Relaxed point defects in ZrHf2Si2 (P4/mbm)

Each is one defect in a periodic cell, named by the atoms that it adds and removes. Nearby atoms may have rearranged, and its site needn't be the most stable one. Unless it was free, the lattice is the bulk crystal's, which may come from another functional.

One Hf vacancy (Hf23Si24Zr12), relaxed in r2SCAN:
59
Lattice="7.0533 7.0533 0 -7.0533 7.0533 0 0 0 10.9718" pbc="T T T"
Zr 3.508 3.542 0.039
Zr 0.015 7.034 0.039
Si -2.665 7.915 0
Si 0.86 9.709 0
Si -0.871 11.44 0
Si 2.655 6.181 0.052
Hf -1.221 2.306 1.829
Hf -2.324 5.809 1.829
Hf 4.79 5.858 1.829
Hf -4.771 8.256 1.829
Hf 2.332 8.317 1.829
Hf -1.237 9.343 1.829
Hf 1.223 11.803 1.829
Zr 3.508 3.542 3.618
Si 2.655 6.181 3.605
Zr 0.015 7.034 3.618
Zr 0 0.002 3.66
Si 0.865 2.666 3.663
Zr -3.524 3.526 3.66
Si -0.861 4.391 3.663
Si -4.396 6.184 3.667
Si -2.665 7.915 3.657
Si 4.393 7.92 3.672
Si 0.86 9.709 3.657
Si -0.871 11.44 3.657
Hf -1.221 2.306 5.491
Hf 1.237 4.764 5.485
Hf -2.297 5.825 5.479
Hf 4.751 5.827 5.476
Hf -4.755 8.283 5.479
Hf 2.301 8.278 5.476
Hf -1.229 9.351 5.488
Hf 1.22 11.8 5.481
Zr 0.001 0.001 7.315
Si 0.877 2.675 7.315
Zr -3.526 3.527 7.315
Zr 3.53 3.532 7.315
Si -0.852 4.404 7.315
Si -4.393 6.187 7.315
Si 2.665 6.192 7.315
Zr 0.006 7.057 7.315
Si -2.663 7.917 7.315
Si 4.394 7.92 7.315
Si 0.867 9.716 7.315
Si -0.864 11.447 7.315
Hf -1.221 2.306 9.138
Hf 1.237 4.764 9.144
Hf -1.229 9.351 9.141
Hf 1.22 11.8 9.149
Hf -2.297 5.825 9.15
Hf 4.751 5.827 9.153
Hf -4.755 8.283 9.15
Hf 2.301 8.278 9.153
Zr 0 0.002 10.97
Si 0.865 2.666 10.966
Zr -3.524 3.526 10.97
Si -0.861 4.391 10.966
Si -4.396 6.184 10.963
Si 4.393 7.92 10.957

One Zr vacancy (Hf24Si24Zr11), relaxed in r2SCAN:
59
Lattice="7.0533 7.0533 0 -7.0533 7.0533 0 0 0 10.9718" pbc="T T T"
Si 0.868 2.688 0
Zr -3.527 3.527 0
Zr 3.527 3.527 0
Si -0.852 4.393 0
Si -4.366 6.185 0
Si 2.66 6.201 0
Zr 0 7.053 0
Si -2.66 7.906 0
Si 4.366 7.922 0
Si 0.852 9.714 0
Si -0.868 11.419 0
Hf -1.213 2.281 1.808
Hf 1.231 4.756 1.824
Hf -2.297 5.823 1.824
Hf 4.772 5.84 1.808
Hf -4.772 8.266 1.808
Hf 2.297 8.284 1.824
Hf -1.231 9.35 1.824
Hf 1.213 11.825 1.808
Zr -3.527 3.527 3.627
Zr 3.527 3.527 3.627
Si -0.861 4.381 3.645
Si 2.672 6.192 3.645
Si -2.672 7.915 3.645
Si 0.861 9.725 3.645
Si 0.864 2.651 3.651
Si -4.402 6.189 3.651
Zr 0 7.053 3.657
Si 4.402 7.917 3.651
Si -0.864 11.456 3.651
Zr 0 0 3.762
Hf -1.234 2.315 5.486
Hf 1.229 4.754 5.486
Hf -2.299 5.824 5.486
Hf 4.738 5.819 5.486
Hf -4.738 8.287 5.486
Hf 2.299 8.283 5.486
Hf -1.229 9.353 5.486
Hf 1.234 11.791 5.486
Zr 0 0 7.21
Si 0.864 2.651 7.321
Zr -3.527 3.527 7.345
Zr 3.527 3.527 7.345
Si -0.861 4.381 7.327
Si -4.402 6.189 7.321
Si 2.672 6.192 7.327
Zr 0 7.053 7.315
Si -2.672 7.915 7.327
Si 4.402 7.917 7.321
Si 0.861 9.725 7.327
Si -0.864 11.456 7.321
Hf 1.231 4.756 9.148
Hf -2.297 5.823 9.148
Hf 2.297 8.284 9.148
Hf -1.231 9.35 9.148
Hf -1.213 2.281 9.164
Hf 4.772 5.84 9.164
Hf -4.772 8.266 9.164
Hf 1.213 11.825 9.164

One Si vacancy (Hf24Si23Zr12), relaxed in r2SCAN:
59
Lattice="7.0533 7.0533 0 -7.0533 7.0533 0 0 0 10.9718" pbc="T T T"
Si 0.861 2.676 0
Zr -3.531 3.537 0
Zr 3.498 3.53 0
Si -0.85 4.388 0
Si -4.388 6.192 0
Zr -7.043 7.049 0
Zr 0.004 7.025 0
Si -2.652 7.928 0
Si 4.366 7.893 0
Si 0.861 9.688 0
Si -0.892 11.441 0
Hf -1.222 2.305 1.818
Hf -2.296 5.829 1.819
Hf 4.762 5.841 1.83
Hf -4.751 8.284 1.819
Hf 2.315 8.289 1.83
Hf -1.226 9.353 1.824
Hf 1.22 11.8 1.814
Hf 1.203 4.729 1.855
Zr 3.521 3.53 3.641
Si 2.666 6.192 3.629
Zr 0.003 7.048 3.641
Zr 7.052 7.052 3.646
Zr 3.525 10.578 3.646
Si 0.864 2.66 3.661
Si -0.866 4.39 3.661
Si -4.391 6.189 3.654
Si -2.659 7.921 3.654
Si 4.397 7.923 3.654
Si 0.867 9.714 3.652
Si -0.866 11.446 3.652
Hf -1.225 2.301 5.486
Hf 1.233 4.76 5.486
Hf -2.304 5.835 5.486
Hf 4.755 5.831 5.486
Hf -4.745 8.276 5.486
Hf 2.304 8.281 5.486
Hf -1.227 9.353 5.486
Hf 1.224 11.804 5.486
Si 0.864 2.66 7.311
Zr 3.521 3.53 7.331
Si -0.866 4.39 7.311
Si -4.391 6.189 7.318
Si 2.666 6.192 7.343
Zr 0.003 7.048 7.331
Zr 7.052 7.052 7.326
Si -2.659 7.921 7.318
Si 4.397 7.923 7.318
Si 0.867 9.714 7.32
Zr 3.525 10.578 7.326
Si -0.866 11.446 7.32
Hf 1.203 4.729 9.117
Hf 4.762 5.841 9.142
Hf 2.315 8.289 9.142
Hf -1.226 9.353 9.148
Hf -1.222 2.305 9.154
Hf -2.296 5.829 9.152
Hf -4.751 8.284 9.152
Hf 1.22 11.8 9.158
